Relaxed point defects in BaCaSi (Pnma)

Each is one defect in a periodic cell, named by the atoms that it adds and removes. Nearby atoms may have rearranged, and its site needn't be the most stable one. Unless it was free, the lattice is the bulk crystal's, which may come from another functional.

Si in place of one Ba atom (Ba15Ca16Si17, charge -3, atomic moments summing to 0.3 μB), relaxed in r2SCAN+rVV10:
48
Lattice="-8.5308 0 9.0673 -8.5308 0 -9.0673 -8.5308 -10.1133 0" pbc="T T T"
Ca -15.912 -8.787 -8.407
Ba -12.91 -6.275 -7.528
Si -14.47 -8.772 -5.759
Ba -8.692 -0.899 -5.653
Si -14.762 -3.832 -5.41
Ca -11.616 -3.788 -5.153
Ca -5.394 -1.188 -3.926
Ca -14.125 -6.424 -3.822
Ca -14.209 -1.257 -3.808
Si -10.942 -6.311 -3.597
Si -11.259 -1.273 -3.526
Ba -8.278 -3.616 -2.956
Ba -16.991 -3.831 -2.684
Si -7.577 -0.036 -2.429
Ca -17.715 -7.567 -1.748
Ba -21.256 -8.78 -1.567
Ba -12.685 -8.812 -1.602
Ba -12.665 -3.78 -1.611
Si -6.708 -6.266 -0.99
Si -15.298 -1.164 -0.971
Si -15.137 -6.171 -0.84
Si -6.436 -1.393 -0.831
Ca -9.779 -1.106 -0.85
Ca -9.777 -6.231 -0.713
Ca -15.811 -8.95 0.541
Ca -7.328 -3.828 0.735
Ca -15.95 -3.555 0.794
Si -18.918 -8.857 0.928
Si -10.378 -3.715 0.921
Si -10.452 -8.719 1.036
Si -18.974 -3.561 1.092
Ba -12.998 -1.187 1.484
Ba -13.023 -6.259 1.666
Ba -4.418 -1.271 1.812
Ba -17.346 -6.268 2.466
Ba -8.769 -1.261 2.882
Ba -8.757 -6.35 3.008
Si -14.653 -3.679 3.548
Si -14.727 -8.795 3.552
Ca -20.069 -8.799 3.814
Ca -11.595 -3.706 3.798
Ca -11.649 -8.794 3.942
Ca -14.139 -6.219 5.178
Si -11.09 -6.227 5.386
Si -10.887 -1.228 5.517
Ba -16.93 -8.746 6.079
Ba -12.432 -3.873 7.524
Ca -9.805 -1.116 8.514

Si in place of one Ca atom (Ba16Ca15Si17, charge +2), relaxed in r2SCAN+rVV10:
48
Lattice="-8.5308 0 9.0673 -8.5308 0 -9.0673 -8.5308 -10.1133 0" pbc="T T T"
Ba -13.113 -6.536 -7.374
Ba -8.554 -1.067 -6.24
Si -14.657 -3.793 -5.501
Ca -11.581 -3.783 -5.276
Si -14.58 -8.859 -5.235
Ca -14.017 -1.235 -3.864
Ca -13.986 -6.262 -3.753
Ca -5.456 -1.347 -3.742
Si -10.924 -6.288 -3.557
Si -10.934 -1.264 -3.577
Ba -16.927 -3.904 -2.978
Ba -8.413 -3.702 -2.977
Ba -16.862 -8.866 -2.818
Ba -12.551 -3.744 -1.584
Ba -21.156 -8.859 -1.547
Ba -12.636 -8.864 -1.55
Si -15.205 -6.272 -0.909
Si -6.67 -1.324 -0.902
Si -6.824 -6.731 -0.815
Si -15.361 -0.864 -0.834
Ca -9.786 -6.31 -0.74
Ca -18.293 -6.342 -0.644
Ca -9.764 -1.253 -0.647
Si -7.69 -8.847 0.063
Ca -15.901 -3.779 0.712
Ca -7.354 -3.833 0.704
Ca -15.853 -8.855 0.752
Si -10.066 -8.853 0.823
Si -18.914 -3.792 0.943
Si -10.389 -3.808 0.939
Si -18.939 -8.865 1.038
Ba -13.001 -6.249 1.618
Ba -4.475 -1.348 1.621
Ba -13.1 -1.098 1.689
Ba -8.559 -6.509 2.822
Ba -17.308 -6.277 2.891
Ba -8.771 -1.337 2.897
Si -14.555 -8.851 3.509
Si -14.661 -3.801 3.562
Ca -11.573 -3.819 3.807
Ca -20.08 -8.868 3.943
Ca -11.539 -8.854 3.872
Ca -14.018 -6.358 5.198
Si -10.924 -6.339 5.493
Si -10.925 -1.329 5.52
Ba -16.944 -8.869 5.887
Ba -12.546 -3.849 7.495
Ca -9.781 -1.285 8.332

Si in place of one Ca atom (Ba16Ca15Si17, charge -2), relaxed in r2SCAN+rVV10:
48
Lattice="-8.5308 0 9.0673 -8.5308 0 -9.0673 -8.5308 -10.1133 0" pbc="T T T"
Ba -13.253 -6.573 -7.46
Ba -8.632 -1.19 -6.13
Si -14.641 -3.812 -5.517
Ca -11.593 -3.84 -5.228
Si -14.541 -8.828 -5.03
Ca -14.022 -1.279 -3.93
Ca -13.969 -6.258 -3.704
Ca -5.424 -1.324 -3.711
Si -10.984 -1.277 -3.554
Si -10.909 -6.278 -3.511
Ba -16.894 -3.908 -3.025
Ba -8.335 -3.745 -2.951
Ba -16.863 -8.871 -2.79
Ba -12.599 -8.846 -1.576
Ba -21.486 -8.805 -1.503
Ba -12.615 -3.644 -1.513
Si -6.602 -5.977 -1.168
Si -15.366 -1.287 -1.062
Si -15.252 -6.305 -0.877
Si -6.694 -1.19 -0.875
Ca -18.363 -6.357 -0.685
Ca -9.621 -6.292 -0.715
Ca -9.826 -1.219 -0.655
Si -24.664 -9.511 0.363
Ca -15.913 -3.814 0.683
Ca -7.332 -3.736 0.707
Si -10.064 -9.007 0.757
Ca -15.858 -8.82 0.752
Si -10.362 -3.793 0.913
Si -19.018 -8.828 0.996
Si -18.942 -3.84 0.982
Ba -12.935 -6.257 1.587
Ba -4.427 -1.335 1.608
Ba -13.373 -0.94 1.665
Ba -8.431 -6.725 2.676
Ba -17.297 -6.322 2.949
Ba -8.783 -1.224 2.94
Si -14.593 -8.81 3.548
Si -14.619 -3.737 3.488
Ca -11.541 -3.746 3.731
Ca -11.552 -8.865 3.927
Ca -20.08 -8.824 3.959
Ca -13.956 -6.226 5.129
Si -10.868 -6.308 5.389
Si -10.919 -1.285 5.477
Ba -16.817 -8.801 6.269
Ba -12.56 -3.871 7.461
Ca -9.793 -1.41 8.28

Si in place of one Ca atom (Ba16Ca15Si17, charge -1, atomic moments summing to 0.3 μB), relaxed in r2SCAN+rVV10:
48
Lattice="-8.5308 0 9.0673 -8.5308 0 -9.0673 -8.5308 -10.1133 0" pbc="T T T"
Si -16.142 -9.374 -8.728
Ba -13.199 -6.536 -7.432
Ba -8.633 -1.17 -6.16
Si -14.638 -3.809 -5.508
Ca -11.591 -3.819 -5.224
Si -14.526 -8.835 -5.036
Ca -14.036 -1.274 -3.901
Ca -13.974 -6.26 -3.704
Ca -5.429 -1.322 -3.713
Si -10.978 -1.266 -3.554
Si -10.909 -6.277 -3.515
Ba -16.918 -3.932 -3.045
Ba -8.332 -3.743 -2.948
Ba -16.856 -8.852 -2.796
Ba -12.635 -8.848 -1.575
Ba -21.395 -8.811 -1.518
Ba -12.608 -3.664 -1.511
Si -6.636 -6.109 -1.1
Si -15.379 -1.189 -1.012
Si -15.234 -6.29 -0.872
Si -6.687 -1.222 -0.879
Ca -18.339 -6.344 -0.673
Ca -9.652 -6.299 -0.728
Ca -9.817 -1.229 -0.657
Ca -15.913 -3.803 0.685
Ca -7.337 -3.755 0.713
Si -10.083 -9.002 0.758
Ca -15.856 -8.83 0.753
Si -10.369 -3.808 0.909
Si -18.999 -8.829 1.005
Si -18.943 -3.829 0.979
Ba -12.95 -6.261 1.598
Ba -4.431 -1.325 1.609
Ba -13.335 -0.933 1.682
Ba -8.398 -6.753 2.645
Ba -17.301 -6.299 2.927
Ba -8.786 -1.269 2.922
Si -14.591 -8.823 3.543
Si -14.631 -3.746 3.495
Ca -11.546 -3.766 3.735
Ca -11.551 -8.858 3.914
Ca -20.069 -8.833 3.968
Ca -13.978 -6.25 5.142
Si -10.888 -6.321 5.414
Si -10.918 -1.306 5.469
Ba -16.844 -8.805 6.177
Ba -12.591 -3.875 7.484
Ca -9.802 -1.392 8.266

Ba in place of one Si atom (Ba17Ca16Si15, charge +2, atomic moments summing to 0.7 μB), relaxed in r2SCAN+rVV10:
48
Lattice="-8.5308 0 9.0673 -8.5308 0 -9.0673 -8.5308 -10.1133 0" pbc="T T T"
Ca -15.745 -8.832 -8.453
Ba -13.149 -6.148 -7.426
Ba -8.782 -1.268 -6.21
Si -14.46 -8.859 -5.604
Si -14.654 -3.783 -5.543
Ca -11.553 -3.799 -5.219
Ca -13.964 -1.287 -3.887
Ca -13.981 -6.289 -3.819
Ca -5.462 -1.268 -3.822
Si -10.926 -1.258 -3.706
Si -10.928 -6.205 -3.473
Ba -16.777 -8.839 -3.08
Ba -8.273 -3.853 -3.027
Ba -16.808 -3.816 -2.968
Ba -21.201 -8.875 -1.818
Ba -12.591 -3.742 -1.589
Ba -12.631 -8.829 -1.322
Si -15.246 -1.294 -1.067
Si -15.218 -6.333 -1.007
Si -6.684 -6.262 -1.028
Ca -9.683 -1.413 -0.998
Si -6.668 -1.214 -0.984
Ca -18.298 -6.299 -0.846
Ca -9.721 -6.282 -0.7
Ca -15.974 -3.882 0.6
Ca -7.341 -3.745 0.615
Ca -15.746 -8.826 0.654
Si -18.954 -3.846 0.948
Si -10.295 -8.816 0.98
Si -10.407 -3.619 0.986
Ba -19.699 -9.305 1.437
Ba -13.018 -6.264 1.615
Ba -13.399 -1.629 1.634
Ba -4.45 -1.329 1.611
Ba -8.729 -6.292 2.879
Ba -17.223 -6.278 2.973
Ba -8.561 -1.403 3.07
Si -14.618 -8.846 3.513
Si -14.705 -3.86 3.519
Ca -11.558 -8.824 3.767
Ca -11.56 -3.757 3.842
Ca -20.192 -8.797 4.517
Ca -13.99 -6.318 5.193
Si -10.927 -6.301 5.403
Si -10.935 -1.317 5.537
Ba -16.815 -8.847 6.09
Ba -12.574 -3.831 7.462
Ca -9.736 -1.248 8.339

Ba in place of one Si atom (Ba17Ca16Si15, charge +4, atomic moments summing to 0.6 μB), loosely relaxed in r2SCAN+rVV10:
48
Lattice="-8.5308 0 9.0673 -8.5308 0 -9.0673 -8.5308 -10.1133 0" pbc="T T T"
Ca -15.83 -8.825 -8.463
Ba -13.126 -6.138 -7.427
Ba -8.809 -1.271 -6.24
Si -14.39 -8.871 -5.701
Si -14.629 -3.808 -5.537
Ca -11.538 -3.791 -5.196
Ca -11.731 -8.718 -4.419
Ca -13.947 -1.289 -3.881
Ca -5.451 -1.261 -3.863
Ca -13.987 -6.27 -3.816
Si -10.932 -1.209 -3.688
Si -10.916 -6.158 -3.442
Ba -16.749 -8.848 -3.191
Ba -16.825 -3.832 -2.953
Ba -8.259 -3.819 -3.023
Ba -21.243 -8.876 -1.763
Ba -12.584 -3.712 -1.583
Ba -12.638 -8.804 -1.252
Si -15.282 -1.281 -1.102
Si -15.259 -6.36 -1.007
Si -6.666 -6.28 -1.024
Ca -9.696 -1.42 -1.003
Si -6.678 -1.205 -1.012
Ca -18.299 -6.275 -0.858
Ca -9.718 -6.263 -0.687
Ca -15.714 -8.85 0.61
Ca -16.006 -3.878 0.578
Ca -7.336 -3.746 0.581
Si -18.984 -3.853 0.934
Si -10.316 -8.809 0.992
Si -10.407 -3.556 1.01
Ba -13.022 -6.234 1.607
Ba -13.444 -1.617 1.596
Ba -4.407 -1.334 1.581
Ba -19.409 -9.612 1.79
Ba -8.753 -6.291 2.868
Ba -17.215 -6.243 2.968
Ba -8.434 -1.525 3.116
Si -14.69 -8.852 3.482
Si -14.736 -3.865 3.496
Ca -11.596 -8.81 3.759
Ca -11.575 -3.756 3.836
Ca -14.007 -6.312 5.189
Si -10.947 -6.32 5.428
Si -10.914 -1.273 5.43
Ba -16.831 -8.841 6.099
Ba -12.582 -3.815 7.413
Ca -9.77 -1.247 8.29

Ba in place of one Si atom (Ba17Ca16Si15, charge +3, atomic moments summing to 0.3 μB), relaxed in r2SCAN+rVV10:
48
Lattice="-8.5308 0 9.0673 -8.5308 0 -9.0673 -8.5308 -10.1133 0" pbc="T T T"
Ca -15.815 -8.83 -8.463
Ba -13.114 -6.144 -7.444
Ba -8.806 -1.264 -6.232
Si -14.411 -8.864 -5.678
Si -14.635 -3.802 -5.54
Ca -11.546 -3.787 -5.215
Ca -11.723 -8.737 -4.41
Ca -13.95 -1.279 -3.882
Ca -5.448 -1.27 -3.853
Ca -13.979 -6.265 -3.816
Si -10.931 -1.221 -3.691
Si -10.912 -6.158 -3.462
Ba -16.779 -8.829 -3.124
Ba -8.264 -3.815 -3.019
Ba -16.825 -3.837 -2.948
Ba -21.195 -8.86 -1.769
Ba -12.578 -3.712 -1.581
Ba -12.656 -8.808 -1.247
Si -15.277 -1.275 -1.099
Si -15.22 -6.331 -1.016
Si -6.668 -6.286 -1.024
Ca -9.669 -1.359 -0.995
Si -6.641 -1.226 -1.008
Ca -18.289 -6.331 -0.837
Ca -9.721 -6.269 -0.698
Ca -15.787 -8.84 0.593
Ca -15.999 -3.876 0.581
Ca -7.329 -3.753 0.578
Si -18.968 -3.838 0.927
Si -10.306 -8.799 0.987
Si -10.396 -3.547 0.995
Ba -13.04 -6.247 1.616
Ba -13.467 -1.643 1.601
Ba -4.433 -1.332 1.598
Ba -19.508 -9.624 1.781
Ba -17.242 -6.288 2.939
Ba -8.744 -6.285 2.875
Ba -8.449 -1.5 3.101
Si -14.665 -8.845 3.472
Si -14.732 -3.873 3.508
Ca -11.581 -8.808 3.753
Ca -11.571 -3.753 3.831
Ca -14.001 -6.315 5.19
Si -10.94 -6.308 5.415
Si -10.909 -1.286 5.452
Ba -16.832 -8.853 6.06
Ba -12.566 -3.818 7.418
Ca -9.764 -1.237 8.301

Ba in place of one Si atom (Ba17Ca16Si15, charge +1, atomic moments summing to 0.4 μB), relaxed in r2SCAN+rVV10:
48
Lattice="-8.5308 0 9.0673 -8.5308 0 -9.0673 -8.5308 -10.1133 0" pbc="T T T"
Ca -15.723 -8.838 -8.453
Ba -13.113 -6.158 -7.422
Ba -8.762 -1.265 -6.202
Si -14.464 -8.858 -5.585
Si -14.641 -3.789 -5.545
Ca -11.552 -3.789 -5.204
Ca -13.962 -1.295 -3.895
Ca -13.981 -6.293 -3.806
Ca -5.454 -1.265 -3.84
Si -10.914 -1.255 -3.686
Si -10.936 -6.197 -3.456
Ba -16.778 -8.847 -3.05
Ba -16.806 -3.79 -2.979
Ba -8.273 -3.849 -3.013
Ba -21.217 -8.878 -1.84
Ba -12.58 -3.713 -1.555
Ba -12.643 -8.826 -1.341
Si -15.257 -1.287 -1.087
Si -15.238 -6.355 -0.982
Si -6.661 -6.274 -1.018
Si -6.636 -1.237 -0.996
Ca -18.292 -6.25 -0.865
Ca -9.667 -1.405 -0.947
Ca -9.711 -6.289 -0.694
Ca -15.962 -3.871 0.611
Ca -7.336 -3.739 0.632
Ca -15.822 -8.89 0.692
Si -10.285 -8.816 0.979
Si -18.947 -3.816 0.955
Si -10.388 -3.668 1
Ba -19.794 -9.321 1.269
Ba -13.026 -6.285 1.618
Ba -13.386 -1.621 1.619
Ba -4.441 -1.309 1.611
Ba -8.721 -6.297 2.887
Ba -17.277 -6.29 2.957
Ba -8.619 -1.381 3.076
Si -14.584 -8.859 3.529
Si -14.701 -3.871 3.525
Ca -11.536 -8.821 3.772
Ca -11.567 -3.751 3.843
Ca -20.157 -8.788 4.438
Ca -13.986 -6.328 5.193
Si -10.929 -6.295 5.399
Si -10.939 -1.306 5.56
Ba -16.824 -8.854 6.061
Ba -12.585 -3.807 7.47
Ca -9.735 -1.238 8.352

Ba in place of one Si atom (Ba17Ca16Si15, charge +5, atomic moments summing to 0.2 μB), relaxed in r2SCAN+rVV10:
48
Lattice="-8.5308 0 9.0673 -8.5308 0 -9.0673 -8.5308 -10.1133 0" pbc="T T T"
Ca -15.864 -8.858 -8.388
Ba -13.17 -5.787 -7.264
Ba -8.679 -1.288 -6.172
Si -14.377 -8.859 -5.678
Si -14.718 -3.766 -5.488
Ca -11.457 -3.752 -5.138
Ca -13.985 -1.421 -3.902
Ca -13.948 -6.353 -3.796
Ca -5.414 -1.258 -3.796
Si -10.885 -1.232 -3.603
Si -10.889 -6.287 -3.513
Ba -16.757 -8.859 -3.1
Ba -16.781 -3.798 -2.899
Ba -8.254 -3.803 -2.931
Ba -21.537 -8.857 -2.459
Ba -12.525 -3.797 -1.59
Ba -12.552 -8.857 -1.453
Si -15.24 -6.389 -0.972
Si -6.704 -1.218 -0.967
Si -6.531 -6.369 -0.911
Si -15.046 -1.219 -0.937
Ca -18.262 -6.249 -0.834
Ca -9.728 -1.367 -0.826
Ca -9.687 -6.321 -0.679
Ca -15.883 -3.89 0.649
Ca -7.364 -3.732 0.64
Ca -15.754 -8.863 0.69
Ba -20.868 -8.857 0.771
Si -10.311 -8.857 0.937
Si -18.89 -3.864 0.999
Si -10.388 -3.746 1.007
Ba -12.976 -6.331 1.611
Ba -4.454 -1.268 1.603
Ba -13.184 -1.811 1.776
Ba -8.686 -6.306 2.914
Ba -17.193 -6.257 2.981
Ba -8.656 -1.362 3.005
Si -14.608 -8.857 3.585
Si -14.704 -3.837 3.578
Ca -11.448 -8.854 3.672
Ca -11.483 -3.845 3.941
Ca -20.061 -8.869 4.241
Ca -14.015 -6.181 5.173
Si -10.901 -6.374 5.471
Si -10.891 -1.327 5.571
Ba -16.861 -8.866 6.167
Ba -12.539 -3.824 7.502
Ca -9.704 -1.28 8.397

Ca in place of one Si atom (Ba16Ca17Si15, charge +2, atomic moments summing to 0.6 μB), relaxed in r2SCAN+rVV10:
48
Lattice="-8.5308 0 9.0673 -8.5308 0 -9.0673 -8.5308 -10.1133 0" pbc="T T T"
Ca -15.789 -8.844 -8.449
Ba -13.178 -6.13 -7.394
Ba -8.76 -1.263 -6.192
Si -14.514 -8.851 -5.607
Si -14.669 -3.77 -5.52
Ca -11.568 -3.798 -5.199
Ca -13.975 -1.269 -3.857
Ca -14.011 -6.301 -3.794
Ca -5.476 -1.278 -3.811
Si -10.934 -1.268 -3.677
Si -10.956 -6.24 -3.493
Ba -16.808 -8.854 -3.024
Ba -16.809 -3.784 -2.967
Ba -8.268 -3.842 -3.009
Ba -21.16 -8.844 -1.758
Ba -12.593 -3.757 -1.571
Ba -12.61 -8.852 -1.378
Si -15.242 -6.338 -0.974
Si -6.678 -6.29 -1.024
Si -15.225 -1.278 -1.024
Si -6.673 -1.254 -0.976
Ca -18.298 -6.211 -0.865
Ca -9.709 -1.449 -0.935
Ca -9.725 -6.305 -0.709
Ca -15.925 -3.834 0.63
Ca -7.348 -3.784 0.625
Ca -15.73 -8.861 0.655
Si -10.323 -8.837 0.976
Si -18.943 -3.824 0.977
Si -10.394 -3.742 0.989
Ca -19.435 -9.007 1.193
Ba -13 -6.284 1.603
Ba -4.449 -1.321 1.614
Ba -13.249 -1.515 1.661
Ba -8.746 -6.319 2.9
Ba -17.204 -6.22 2.992
Ba -8.599 -1.409 3.005
Si -14.63 -8.849 3.523
Si -14.668 -3.825 3.525
Ca -11.574 -8.842 3.773
Ca -11.558 -3.772 3.859
Ca -20.205 -8.821 4.385
Ca -13.988 -6.322 5.196
Si -10.94 -6.317 5.41
Si -10.941 -1.314 5.546
Ba -16.825 -8.858 6.071
Ba -12.586 -3.832 7.476
Ca -9.734 -1.26 8.355

Ca in place of one Si atom (Ba16Ca17Si15, charge +4), loosely relaxed in r2SCAN+rVV10:
48
Lattice="-8.5308 0 9.0673 -8.5308 0 -9.0673 -8.5308 -10.1133 0" pbc="T T T"
Ca -15.829 -8.855 -8.415
Ba -13.199 -6.139 -7.387
Ba -8.769 -1.239 -6.15
Si -14.624 -8.852 -5.547
Si -14.669 -3.812 -5.525
Ca -11.563 -3.826 -5.182
Ca -13.994 -1.345 -3.892
Ca -14.046 -6.331 -3.784
Ca -5.522 -1.263 -3.788
Si -10.954 -1.268 -3.608
Si -10.952 -6.301 -3.525
Ba -16.87 -8.857 -2.959
Ba -8.271 -3.87 -3.018
Ba -16.784 -3.724 -3.002
Ba -21.444 -8.847 -1.944
Ba -12.614 -3.776 -1.584
Ba -12.53 -8.853 -1.472
Si -6.677 -6.31 -1.027
Si -15.204 -1.27 -1.025
Si -15.258 -6.343 -0.934
Ca -18.25 -6.046 -0.937
Ca -9.688 -1.568 -0.931
Si -6.705 -1.252 -0.921
Ca -9.724 -6.311 -0.692
Ca -15.888 -3.784 0.641
Ca -7.344 -3.824 0.644
Ca -15.483 -8.858 0.696
Si -10.362 -8.853 0.976
Si -18.947 -3.846 0.99
Si -10.412 -3.743 1.016
Ca -19.071 -8.902 1.07
Ba -12.941 -6.236 1.613
Ba -4.403 -1.361 1.614
Ba -13.206 -1.466 1.679
Ba -8.76 -6.352 2.944
Ba -17.13 -6.168 2.962
Ba -8.575 -1.442 2.986
Si -14.677 -3.785 3.535
Si -14.648 -8.851 3.594
Ca -11.576 -8.849 3.763
Ca -11.57 -3.765 3.898
Ca -20.272 -8.854 4.276
Ca -14.016 -6.252 5.166
Si -10.972 -6.338 5.454
Si -10.944 -1.291 5.536
Ba -16.919 -8.863 6.086
Ba -12.638 -3.822 7.476
Ca -9.728 -1.279 8.368

Ca in place of one Si atom (Ba16Ca17Si15, charge +3, atomic moments summing to 0.3 μB), loosely relaxed in r2SCAN+rVV10:
48
Lattice="-8.5308 0 9.0673 -8.5308 0 -9.0673 -8.5308 -10.1133 0" pbc="T T T"
Ca -15.818 -8.836 -8.431
Ba -13.131 -6.158 -7.421
Ba -8.782 -1.251 -6.196
Si -14.548 -8.85 -5.596
Si -14.657 -3.794 -5.525
Ca -11.564 -3.796 -5.191
Ca -13.972 -1.293 -3.862
Ca -14.02 -6.296 -3.795
Ca -5.498 -1.271 -3.806
Si -10.934 -1.243 -3.651
Si -10.937 -6.25 -3.509
Ba -16.809 -8.854 -3.043
Ba -8.273 -3.853 -3.023
Ba -16.813 -3.785 -2.965
Ba -21.228 -8.832 -1.75
Ba -12.593 -3.744 -1.568
Ba -12.58 -8.834 -1.395
Si -15.266 -6.343 -0.965
Si -6.665 -6.302 -1.025
Si -15.236 -1.264 -1.04
Si -6.688 -1.239 -0.958
Ca -18.324 -6.168 -0.862
Ca -9.706 -1.52 -0.941
Ca -9.72 -6.292 -0.696
Ca -15.933 -3.81 0.619
Ca -7.332 -3.8 0.617
Ca -15.616 -8.861 0.666
Si -10.339 -8.827 0.976
Si -18.954 -3.805 0.974
Si -10.392 -3.734 1.005
Ca -19.314 -9.141 1.244
Ba -12.971 -6.252 1.614
Ba -13.257 -1.512 1.644
Ba -4.412 -1.332 1.612
Ba -8.761 -6.321 2.911
Ba -17.188 -6.203 2.938
Ba -8.546 -1.466 3.014
Si -14.66 -8.847 3.549
Si -14.688 -3.818 3.516
Ca -11.583 -8.826 3.77
Ca -11.563 -3.773 3.863
Ca -20.26 -8.816 4.389
Ca -13.996 -6.29 5.187
Si -10.952 -6.317 5.426
Si -10.936 -1.291 5.506
Ba -16.856 -8.858 6.091
Ba -12.599 -3.814 7.468
Ca -9.744 -1.257 8.344

Ca in place of one Si atom (Ba16Ca17Si15, charge +1, atomic moments summing to 0.9 μB), relaxed in r2SCAN+rVV10:
48
Lattice="-8.5308 0 9.0673 -8.5308 0 -9.0673 -8.5308 -10.1133 0" pbc="T T T"
Ca -15.725 -8.855 -8.464
Ba -13.207 -6.141 -7.411
Ba -8.748 -1.272 -6.202
Si -14.481 -8.856 -5.585
Si -14.675 -3.757 -5.533
Ca -11.573 -3.806 -5.208
Ca -13.973 -1.275 -3.871
Ca -13.993 -6.299 -3.799
Ca -5.47 -1.294 -3.805
Si -10.922 -1.288 -3.679
Si -10.969 -6.241 -3.482
Ba -16.79 -8.849 -3.046
Ba -16.805 -3.772 -2.973
Ba -8.284 -3.82 -3.002
Ba -21.148 -8.852 -1.8
Ba -12.58 -3.73 -1.56
Ba -12.623 -8.845 -1.355
Si -15.228 -6.346 -0.984
Si -6.702 -6.274 -1.045
Si -15.24 -1.311 -1.036
Si -6.69 -1.247 -0.974
Ca -18.291 -6.212 -0.884
Ca -9.744 -1.393 -0.896
Ca -9.726 -6.323 -0.712
Ca -15.917 -3.855 0.634
Ca -7.372 -3.76 0.629
Ca -15.764 -8.857 0.657
Si -10.296 -8.849 0.98
Si -18.93 -3.835 0.988
Si -10.394 -3.763 0.991
Ca -19.489 -8.889 1.165
Ba -13.006 -6.273 1.613
Ba -4.471 -1.323 1.611
Ba -13.214 -1.465 1.652
Ba -8.744 -6.314 2.877
Ba -17.216 -6.241 3.025
Ba -8.66 -1.371 3.012
Si -14.604 -8.852 3.509
Si -14.673 -3.831 3.533
Ca -11.558 -8.852 3.774
Ca -11.566 -3.783 3.859
Ca -20.157 -8.863 4.415
Ca -13.983 -6.329 5.191
Si -10.92 -6.32 5.391
Si -10.961 -1.367 5.596
Ba -16.811 -8.869 6.068
Ba -12.587 -3.852 7.503
Ca -9.736 -1.27 8.365
